Relaxed structures from a DFT study of Rh(CH2CHCH2)3 adsorbed on Rh(111) precovered with 5.7 CO per nm²

They can include metastable forms and reference structures, such as a clean host or a free molecule. Learned potentials proposed many of the starting structures, and made any amorphous part.

A slab (C18H15O9Rh101), relaxed in rev-vdW-DF2 with the first 50 atoms held:
143
Lattice="13.4753 0 0 -6.7377 11.67 0 0 0 27.5" pbc="T T F"
Rh 0 1.556 6
Rh 2.695 1.556 6
Rh 5.39 1.556 6
Rh 8.085 1.556 6
Rh 10.78 1.556 6
Rh -1.347 3.89 6
Rh 1.348 3.89 6
Rh 4.043 3.89 6
Rh 6.738 3.89 6
Rh 9.433 3.89 6
Rh -2.695 6.224 6
Rh 0 6.224 6
Rh 2.695 6.224 6
Rh 5.39 6.224 6
Rh 8.085 6.224 6
Rh -4.043 8.558 6
Rh -1.347 8.558 6
Rh 1.348 8.558 6
Rh 4.043 8.558 6
Rh 6.738 8.558 6
Rh -5.39 10.892 6
Rh -2.695 10.892 6
Rh 0 10.892 6
Rh 2.695 10.892 6
Rh 5.39 10.892 6
Rh 1.348 0.778 8.2
Rh 4.043 0.778 8.2
Rh 6.738 0.778 8.2
Rh 9.433 0.778 8.2
Rh 12.128 0.778 8.2
Rh 0 3.112 8.2
Rh 2.695 3.112 8.2
Rh 5.39 3.112 8.2
Rh 8.085 3.112 8.2
Rh 10.78 3.112 8.2
Rh -1.347 5.446 8.2
Rh 1.348 5.446 8.2
Rh 4.043 5.446 8.2
Rh 6.738 5.446 8.2
Rh 9.433 5.446 8.2
Rh -2.695 7.78 8.2
Rh 0 7.78 8.2
Rh 2.695 7.78 8.2
Rh 5.39 7.78 8.2
Rh 8.085 7.78 8.2
Rh -4.043 10.114 8.2
Rh -1.347 10.114 8.2
Rh 1.348 10.114 8.2
Rh 4.043 10.114 8.2
Rh 6.738 10.114 8.2
Rh 12.124 2.336 10.344
Rh 1.345 7.007 10.349
Rh 4.04 7.002 10.35
Rh 2.694 0.018 10.396
Rh 5.389 -0.001 10.364
Rh 8.078 0.003 10.357
Rh 10.777 0.002 10.354
Rh 1.358 2.334 10.383
Rh 4.038 2.324 10.374
Rh 6.734 2.335 10.364
Rh 9.427 2.334 10.367
Rh -2.697 4.672 10.369
Rh 0.006 4.655 10.377
Rh 2.684 4.665 10.359
Rh 5.391 4.661 10.363
Rh 8.091 4.675 10.366
Rh -4.043 7.006 10.372
Rh -1.351 7.008 10.365
Rh 6.74 7.005 10.365
Rh -5.387 9.338 10.37
Rh -2.704 9.342 10.372
Rh -0.009 9.34 10.357
Rh 2.692 9.339 10.36
Rh 5.392 9.332 10.35
Rh 6.736 11.668 10.354
Rh -1.331 3.863 12.493
Rh 2.693 6.213 12.496
Rh 8.103 1.549 12.591
Rh -0.037 1.559 12.561
Rh 2.66 1.6 12.616
Rh 10.777 1.561 12.588
Rh 4.056 3.917 12.57
Rh 6.715 3.873 12.577
Rh 0.021 6.225 12.575
Rh 5.36 6.238 12.587
Rh -1.334 8.543 12.598
Rh 6.707 8.541 12.591
Rh -4.047 8.61 12.589
Rh 1.33 8.561 12.586
Rh 4.038 8.555 12.594
Rh -0.018 10.901 12.591
Rh 2.681 10.903 12.585
Rh 5.371 10.881 12.578
Rh 5.389 1.567 12.66
Rh 1.321 3.896 12.701
Rh 9.43 3.909 12.664
Rh -2.707 6.222 12.671
Rh 8.092 6.223 12.667
Rh -5.407 10.888 12.667
Rh -2.706 10.9 12.665
C 2.685 9.346 13.95
C 13.376 0.005 13.978
C 9.441 2.292 14.007
C 5.472 3.187 14.021
C -1.29 7.003 13.997
C 6.678 7.004 14.003
C -1.319 11.668 14.048
C 9.432 5.455 14.12
C -4.069 10.099 14.08
C 2.524 1.94 14.704
C 2.193 3.362 14.747
C 0.857 3.894 14.842
H 3.046 4.068 14.76
H 0.655 4.958 15.02
H 1.752 1.27 15.092
H 3.518 1.703 15.097
H 0.031 3.212 15.063
O 2.676 9.345 15.142
O 13.291 0.106 15.166
O 9.45 2.199 15.19
O 5.414 3.293 15.207
O -1.155 7.005 15.182
O 6.569 7.036 15.186
O -1.247 11.632 15.231
O 9.436 5.448 15.3
O -4.068 10.025 15.261
H 2.323 6.774 15.424
H 3.896 5.928 15.938
C 2.871 6.229 16.197
Rh 2.09 4.306 16.931
H 0.541 2.003 16.992
H 2.965 1.656 17.544
C 2.497 6.332 17.545
C 1.041 2.629 17.735
H -0.5 4.178 17.778
H 1.62 6.917 17.835
C 2.391 2.428 18.061
C 0.464 3.86 18.186
H 4.15 5.124 18.3
C 3.103 5.411 18.446
H 2.799 2.775 19.011
H 0.687 4.229 19.191
H 2.744 5.353 19.475

A slab (C18H15O9Rh101), relaxed in rev-vdW-DF2 with the first 50 atoms held:
143
Lattice="13.4753 0 0 -6.7377 11.67 0 0 0 27.5" pbc="T T F"
Rh 0 1.556 6
Rh 2.695 1.556 6
Rh 5.39 1.556 6
Rh 8.085 1.556 6
Rh 10.78 1.556 6
Rh -1.347 3.89 6
Rh 1.348 3.89 6
Rh 4.043 3.89 6
Rh 6.738 3.89 6
Rh 9.433 3.89 6
Rh -2.695 6.224 6
Rh 0 6.224 6
Rh 2.695 6.224 6
Rh 5.39 6.224 6
Rh 8.085 6.224 6
Rh -4.043 8.558 6
Rh -1.347 8.558 6
Rh 1.348 8.558 6
Rh 4.043 8.558 6
Rh 6.738 8.558 6
Rh -5.39 10.892 6
Rh -2.695 10.892 6
Rh 0 10.892 6
Rh 2.695 10.892 6
Rh 5.39 10.892 6
Rh 1.348 0.778 8.2
Rh 4.043 0.778 8.2
Rh 6.738 0.778 8.2
Rh 9.433 0.778 8.2
Rh 12.128 0.778 8.2
Rh 0 3.112 8.2
Rh 2.695 3.112 8.2
Rh 5.39 3.112 8.2
Rh 8.085 3.112 8.2
Rh 10.78 3.112 8.2
Rh -1.347 5.446 8.2
Rh 1.348 5.446 8.2
Rh 4.043 5.446 8.2
Rh 6.738 5.446 8.2
Rh 9.433 5.446 8.2
Rh -2.695 7.78 8.2
Rh 0 7.78 8.2
Rh 2.695 7.78 8.2
Rh 5.39 7.78 8.2
Rh 8.085 7.78 8.2
Rh -4.043 10.114 8.2
Rh -1.347 10.114 8.2
Rh 1.348 10.114 8.2
Rh 4.043 10.114 8.2
Rh 6.738 10.114 8.2
Rh 9.428 2.335 10.345
Rh 8.081 4.665 10.339
Rh 0 0.003 10.366
Rh 8.08 -0.001 10.366
Rh 10.781 0 10.366
Rh -1.34 2.346 10.377
Rh 1.349 2.335 10.359
Rh 4.04 2.333 10.356
Rh 6.734 2.333 10.362
Rh -2.693 4.675 10.367
Rh -0.005 4.662 10.358
Rh 2.695 4.671 10.364
Rh 5.383 4.672 10.364
Rh -4.031 7.003 10.378
Rh -1.36 7.001 10.377
Rh 1.339 7.002 10.364
Rh 4.043 7.01 10.365
Rh 6.741 7.005 10.369
Rh -2.696 9.335 10.359
Rh -0.003 9.334 10.365
Rh 2.701 9.332 10.353
Rh 5.381 9.331 10.35
Rh 8.081 9.335 10.368
Rh -4.06 11.657 10.39
Rh -1.338 11.658 10.386
Rh 9.421 3.877 12.485
Rh 4.04 8.592 12.502
Rh -0.009 1.565 12.577
Rh 2.722 1.555 12.595
Rh 5.352 1.556 12.589
Rh 8.086 1.568 12.592
Rh 10.767 1.587 12.585
Rh -1.37 3.905 12.606
Rh 1.331 3.886 12.57
Rh 4.04 3.917 12.58
Rh 6.749 3.889 12.583
Rh 0.009 6.227 12.559
Rh 8.074 6.212 12.577
Rh -4.05 8.558 12.565
Rh -1.349 8.553 12.571
Rh 1.361 8.569 12.598
Rh 6.713 8.562 12.603
Rh -2.7 10.923 12.6
Rh 2.688 10.889 12.603
Rh 5.385 10.89 12.607
Rh -2.73 6.189 12.685
Rh 2.705 6.23 12.675
Rh 5.375 6.23 12.678
Rh -5.424 10.879 12.69
Rh 0.021 10.882 12.682
C 1.358 2.365 13.943
C -2.69 9.304 13.932
C 10.778 0.044 13.96
C 6.735 2.374 13.95
C 1.327 7.019 13.989
C 6.77 7.002 14.006
C 4.035 5.404 14.082
C -5.67 10.744 14.512
C 0.257 10.748 14.505
C -1.462 4.203 14.769
C -1.928 5.582 14.816
C -3.295 6.017 14.815
H 11.305 3.374 14.922
H 9.367 5.287 14.86
H -1.167 6.348 14.989
O 6.708 2.349 15.143
O 1.327 2.37 15.138
H -0.432 4.015 15.082
O -2.688 9.279 15.129
O 10.768 0.087 15.154
H -3.532 7.018 15.179
O 1.188 7.048 15.177
O 6.906 7.031 15.189
O 4.031 5.28 15.259
O 0.382 10.67 15.649
O -5.797 10.671 15.656
H 9.534 2.381 16.183
H 8.548 3.948 16.237
C 9.34 3.336 16.677
H 0.246 5.513 16.816
Rh -2.428 4.769 16.954
H -1.306 7.45 17.119
C -0.516 5.492 17.599
C -1.385 6.578 17.773
H -0.313 3.358 17.996
C 9.688 3.517 18.026
H 8.857 5.535 18.189
C -0.854 4.27 18.267
C 9.631 4.845 18.543
H 10.174 2.717 18.589
H -1.909 6.737 18.717
H -1.232 4.3 19.293
H 9.998 5.04 19.553

A slab (C18H15O9Rh101), relaxed in rev-vdW-DF2 with the first 50 atoms held:
143
Lattice="13.4753 0 0 -6.7377 11.67 0 0 0 27.5" pbc="T T F"
Rh 0 1.556 6
Rh 2.695 1.556 6
Rh 5.39 1.556 6
Rh 8.085 1.556 6
Rh 10.78 1.556 6
Rh -1.347 3.89 6
Rh 1.348 3.89 6
Rh 4.043 3.89 6
Rh 6.738 3.89 6
Rh 9.433 3.89 6
Rh -2.695 6.224 6
Rh 0 6.224 6
Rh 2.695 6.224 6
Rh 5.39 6.224 6
Rh 8.085 6.224 6
Rh -4.043 8.558 6
Rh -1.347 8.558 6
Rh 1.348 8.558 6
Rh 4.043 8.558 6
Rh 6.738 8.558 6
Rh -5.39 10.892 6
Rh -2.695 10.892 6
Rh 0 10.892 6
Rh 2.695 10.892 6
Rh 5.39 10.892 6
Rh 1.348 0.778 8.2
Rh 4.043 0.778 8.2
Rh 6.738 0.778 8.2
Rh 9.433 0.778 8.2
Rh 12.128 0.778 8.2
Rh 0 3.112 8.2
Rh 2.695 3.112 8.2
Rh 5.39 3.112 8.2
Rh 8.085 3.112 8.2
Rh 10.78 3.112 8.2
Rh -1.347 5.446 8.2
Rh 1.348 5.446 8.2
Rh 4.043 5.446 8.2
Rh 6.738 5.446 8.2
Rh 9.433 5.446 8.2
Rh -2.695 7.78 8.2
Rh 0 7.78 8.2
Rh 2.695 7.78 8.2
Rh 5.39 7.78 8.2
Rh 8.085 7.78 8.2
Rh -4.043 10.114 8.2
Rh -1.347 10.114 8.2
Rh 1.348 10.114 8.2
Rh 4.043 10.114 8.2
Rh 6.738 10.114 8.2
Rh 0.003 4.67 10.342
Rh 2.696 0.002 10.371
Rh 8.076 0.005 10.368
Rh 10.779 0.004 10.356
Rh 1.36 2.329 10.351
Rh 4.039 2.329 10.366
Rh 6.741 2.327 10.39
Rh 9.419 2.337 10.363
Rh 12.121 2.329 10.356
Rh 2.701 4.677 10.365
Rh 5.389 4.662 10.36
Rh 8.098 4.668 10.369
Rh 10.765 4.669 10.367
Rh -4.045 7.006 10.363
Rh -1.347 7.013 10.363
Rh 1.351 7.001 10.366
Rh 4.041 7.001 10.364
Rh 6.734 7.009 10.363
Rh -5.389 9.339 10.369
Rh -2.701 9.342 10.372
Rh -0.001 9.339 10.373
Rh 2.693 9.338 10.357
Rh 5.388 9.335 10.368
Rh -1.346 11.665 10.368
Rh 6.737 11.662 10.363
Rh 2.663 1.572 12.5
Rh 10.78 1.563 12.522
Rh -1.329 3.91 12.502
Rh 8.126 1.523 12.624
Rh 0.002 1.593 12.59
Rh 1.318 3.877 12.586
Rh 6.72 3.909 12.575
Rh 9.43 3.872 12.595
Rh -2.697 6.213 12.585
Rh -0.023 6.218 12.597
Rh 2.69 6.189 12.587
Rh 5.402 6.247 12.593
Rh 8.073 6.217 12.58
Rh -1.319 8.55 12.58
Rh 6.693 8.556 12.579
Rh -0.019 10.921 12.576
Rh 2.693 10.883 12.564
Rh 5.389 10.926 12.584
Rh 5.369 1.574 12.675
Rh 4.042 3.883 12.684
Rh -4.051 8.573 12.66
Rh 1.342 8.551 12.67
Rh 4.032 8.554 12.68
Rh -5.39 10.892 12.68
Rh -2.712 10.896 12.677
C 13.429 0.039 13.996
C 2.651 4.671 14.013
C 9.437 6.976 13.984
C -0.032 7.73 14.034
C 5.418 7.761 14.045
C 2.688 9.36 14.046
C -1.327 11.657 14.05
C 5.41 3.178 14.066
C -4.06 10.1 14.127
C 8.39 1.443 14.748
H 10.532 1.913 14.696
C 9.504 2.353 14.734
C 9.36 3.783 14.767
H 10.226 4.448 14.912
H 8.615 0.414 15.048
H 8.386 4.198 15.04
O 13.311 0.121 15.181
H 7.449 1.824 15.156
O 5.564 3.236 15.246
O 2.528 4.719 15.193
O 9.428 6.854 15.171
O -0.128 7.673 15.215
O 5.514 7.705 15.224
O 2.676 9.534 15.221
O -1.2 11.605 15.228
H -0.824 4.134 15.3
O -4.059 10.095 15.306
H -0.801 2.369 15.885
C -1.033 3.42 16.105
Rh 10.388 3.185 16.87
H 7.619 3.407 16.966
C -1.118 3.855 17.438
H 9.009 5.443 17.538
H 8.512 1.183 17.691
C 8.424 3.344 17.701
H -1.037 4.917 17.682
C 9.214 4.491 18.036
C 8.92 2.1 18.123
H 12.134 1.857 18.289
C -1.612 2.914 18.385
H 9.675 4.566 19.025
H 9.435 1.991 19.078
H -1.834 3.246 19.402

A slab (C18H15O9Rh101), relaxed in rev-vdW-DF2 with the first 50 atoms held:
143
Lattice="13.4753 0 0 -6.7377 11.67 0 0 0 27.5" pbc="T T F"
Rh 0 1.556 6
Rh 2.695 1.556 6
Rh 5.39 1.556 6
Rh 8.085 1.556 6
Rh 10.78 1.556 6
Rh -1.347 3.89 6
Rh 1.348 3.89 6
Rh 4.043 3.89 6
Rh 6.738 3.89 6
Rh 9.433 3.89 6
Rh -2.695 6.224 6
Rh 0 6.224 6
Rh 2.695 6.224 6
Rh 5.39 6.224 6
Rh 8.085 6.224 6
Rh -4.043 8.558 6
Rh -1.347 8.558 6
Rh 1.348 8.558 6
Rh 4.043 8.558 6
Rh 6.738 8.558 6
Rh -5.39 10.892 6
Rh -2.695 10.892 6
Rh 0 10.892 6
Rh 2.695 10.892 6
Rh 5.39 10.892 6
Rh 1.348 0.778 8.2
Rh 4.043 0.778 8.2
Rh 6.738 0.778 8.2
Rh 9.433 0.778 8.2
Rh 12.128 0.778 8.2
Rh 0 3.112 8.2
Rh 2.695 3.112 8.2
Rh 5.39 3.112 8.2
Rh 8.085 3.112 8.2
Rh 10.78 3.112 8.2
Rh -1.347 5.446 8.2
Rh 1.348 5.446 8.2
Rh 4.043 5.446 8.2
Rh 6.738 5.446 8.2
Rh 9.433 5.446 8.2
Rh -2.695 7.78 8.2
Rh 0 7.78 8.2
Rh 2.695 7.78 8.2
Rh 5.39 7.78 8.2
Rh 8.085 7.78 8.2
Rh -4.043 10.114 8.2
Rh -1.347 10.114 8.2
Rh 1.348 10.114 8.2
Rh 4.043 10.114 8.2
Rh 6.738 10.114 8.2
Rh 12.123 2.335 10.343
Rh 1.346 7.01 10.346
Rh 2.695 0.015 10.395
Rh 5.392 0.003 10.363
Rh 8.082 0.004 10.364
Rh 10.78 0.001 10.354
Rh 1.355 2.332 10.377
Rh 4.04 2.326 10.359
Rh 6.739 2.34 10.374
Rh 9.427 2.333 10.365
Rh -2.695 4.669 10.368
Rh 0.007 4.656 10.375
Rh 2.686 4.663 10.363
Rh 5.386 4.66 10.351
Rh 8.076 4.665 10.394
Rh -1.351 7.008 10.363
Rh 4.042 7.001 10.365
Rh 6.736 7.006 10.363
Rh 9.432 6.998 10.366
Rh -5.386 9.342 10.365
Rh -2.703 9.338 10.369
Rh -0.006 9.337 10.358
Rh 2.692 9.342 10.36
Rh 5.394 9.335 10.367
Rh 6.735 11.667 10.358
Rh -1.327 3.862 12.491
Rh 4.04 3.926 12.489
Rh 2.656 6.208 12.5
Rh -0.024 1.568 12.559
Rh 2.699 1.621 12.608
Rh 5.384 1.562 12.578
Rh 8.088 1.558 12.585
Rh 10.774 1.56 12.593
Rh 0.022 6.227 12.574
Rh 5.365 6.233 12.594
Rh 8.109 6.24 12.6
Rh -1.334 8.541 12.595
Rh 6.721 8.525 12.601
Rh -4.079 8.594 12.597
Rh 1.344 8.562 12.586
Rh -0.008 10.891 12.596
Rh 2.692 10.893 12.584
Rh 5.38 10.917 12.592
Rh 1.321 3.893 12.716
Rh 6.689 3.899 12.692
Rh 9.441 3.908 12.668
Rh -2.699 6.223 12.675
Rh 4.042 8.554 12.67
Rh -5.4 10.892 12.66
Rh -2.706 10.888 12.658
C 5.431 0.002 13.997
C 13.42 0.035 13.982
C 9.451 2.297 14.005
C -1.29 6.997 13.998
C 5.421 7.747 14.035
C 2.674 9.361 14.001
C 9.437 5.479 14.082
C -4.053 10.106 14.074
C 6.279 3.923 14.482
C 2.677 2.021 14.687
C 2.229 3.412 14.746
H 3.022 4.191 14.764
C 0.848 3.817 14.852
H 3.703 1.872 15.043
H 0.538 4.854 15.03
H 1.98 1.285 15.104
H 0.096 3.051 15.062
O 5.488 0.097 15.182
O 13.355 0.149 15.17
O 9.437 2.206 15.189
O -1.149 7.002 15.183
O 5.483 7.678 15.221
O 2.572 9.413 15.185
O 9.328 5.52 15.26
O -4.053 10.033 15.256
H 1.796 6.849 15.536
O 6.006 3.936 15.609
H 3.502 6.259 15.976
C 2.449 6.37 16.269
Rh 2 4.324 16.947
H 0.765 1.835 16.973
H 3.224 1.783 17.486
C 2.106 6.364 17.63
C 1.197 2.501 17.723
H -0.532 3.831 17.83
C 2.566 2.468 18.026
H 1.157 6.79 17.964
C 0.473 3.635 18.215
H 3.948 5.402 18.297
C 2.875 5.52 18.481
H 2.942 2.847 18.977
H 0.663 4.006 19.226
H 2.561 5.372 19.516

A slab (C18H15O9Rh101), relaxed in rev-vdW-DF2 with the first 50 atoms held:
143
Lattice="13.4753 0 0 -6.7377 11.67 0 0 0 27.5" pbc="T T F"
Rh 0 1.556 6
Rh 2.695 1.556 6
Rh 5.39 1.556 6
Rh 8.085 1.556 6
Rh 10.78 1.556 6
Rh -1.347 3.89 6
Rh 1.348 3.89 6
Rh 4.043 3.89 6
Rh 6.738 3.89 6
Rh 9.433 3.89 6
Rh -2.695 6.224 6
Rh 0 6.224 6
Rh 2.695 6.224 6
Rh 5.39 6.224 6
Rh 8.085 6.224 6
Rh -4.043 8.558 6
Rh -1.347 8.558 6
Rh 1.348 8.558 6
Rh 4.043 8.558 6
Rh 6.738 8.558 6
Rh -5.39 10.892 6
Rh -2.695 10.892 6
Rh 0 10.892 6
Rh 2.695 10.892 6
Rh 5.39 10.892 6
Rh 1.348 0.778 8.2
Rh 4.043 0.778 8.2
Rh 6.738 0.778 8.2
Rh 9.433 0.778 8.2
Rh 12.128 0.778 8.2
Rh 0 3.112 8.2
Rh 2.695 3.112 8.2
Rh 5.39 3.112 8.2
Rh 8.085 3.112 8.2
Rh 10.78 3.112 8.2
Rh -1.347 5.446 8.2
Rh 1.348 5.446 8.2
Rh 4.043 5.446 8.2
Rh 6.738 5.446 8.2
Rh 9.433 5.446 8.2
Rh -2.695 7.78 8.2
Rh 0 7.78 8.2
Rh 2.695 7.78 8.2
Rh 5.39 7.78 8.2
Rh 8.085 7.78 8.2
Rh -4.043 10.114 8.2
Rh -1.347 10.114 8.2
Rh 1.348 10.114 8.2
Rh 4.043 10.114 8.2
Rh 6.738 10.114 8.2
Rh -1.346 2.337 10.341
Rh 4.039 2.338 10.35
Rh 9.43 2.339 10.347
Rh -1.358 6.999 10.344
Rh 0 0 10.368
Rh 2.688 0.001 10.354
Rh 8.087 0 10.351
Rh 10.778 0 10.358
Rh 1.343 2.33 10.36
Rh 6.739 2.342 10.365
Rh -2.695 4.67 10.362
Rh 0.002 4.673 10.359
Rh 2.696 4.671 10.377
Rh 5.386 4.674 10.364
Rh 8.082 4.676 10.355
Rh 1.347 7.008 10.387
Rh 4.042 7.008 10.372
Rh 6.741 7.001 10.367
Rh 9.426 7.004 10.354
Rh -2.699 9.332 10.366
Rh 0.007 9.334 10.368
Rh 2.694 9.328 10.378
Rh 5.374 9.327 10.375
Rh 8.075 9.339 10.37
Rh -1.345 11.668 10.357
Rh 3.98 8.556 12.536
Rh 0.015 10.899 12.498
Rh 2.717 1.55 12.58
Rh 5.359 1.54 12.591
Rh -0.001 1.589 12.58
Rh 8.093 1.552 12.59
Rh 10.784 1.578 12.559
Rh -1.371 3.875 12.59
Rh 4.069 3.895 12.581
Rh 6.761 3.88 12.595
Rh 9.414 3.899 12.585
Rh -2.704 6.238 12.578
Rh 0.01 6.245 12.571
Rh 8.069 6.239 12.593
Rh -4.025 8.549 12.594
Rh -1.321 8.542 12.576
Rh -5.406 10.885 12.588
Rh -2.696 10.924 12.59
Rh 2.685 10.908 12.598
Rh 1.331 3.885 12.655
Rh 2.691 6.218 12.705
Rh 5.378 6.233 12.661
Rh 1.332 8.602 12.682
Rh 6.721 8.573 12.673
Rh 5.395 10.89 12.661
C -2.683 9.33 13.945
C 10.846 0.115 13.978
C 1.34 2.305 14.005
C 6.756 2.322 13.96
C 10.773 4.678 13.956
C 1.142 5.348 14.044
C 4.167 5.337 14.055
C 6.756 7.009 14.054
C 6.781 10.159 14.075
C 1.065 8.663 14.84
H 0.142 9.228 15.026
O 6.741 2.293 15.149
O -2.699 4.689 15.144
H 0.991 7.61 15.132
O -2.63 9.342 15.135
O 10.78 0.239 15.164
O 1.362 2.185 15.183
O 4.137 5.251 15.24
O 1.052 5.416 15.229
O 6.831 6.956 15.236
C 2.278 9.35 15.229
H 2.258 10.441 15.193
H 3.647 7.658 15.31
O 6.851 10.208 15.256
C 3.503 8.713 15.55
H 4.408 9.31 15.674
H 1.192 11.271 16.922
H 2.531 5.921 16.957
Rh 2.223 8.684 17.344
H 3.664 11.129 17.349
H 4.686 7.135 17.373
C 2.628 6.593 17.811
C 1.573 10.702 17.774
C 3.824 7.318 18.015
C 2.974 10.598 18.005
H 0.514 6.572 18.32
H -0.333 9.78 18.253
C 0.721 9.869 18.522
C 1.497 6.978 18.565
H 4.046 7.748 18.996
H 3.344 10.383 19.012
H 1.625 7.326 19.592
H 0.971 9.623 19.555
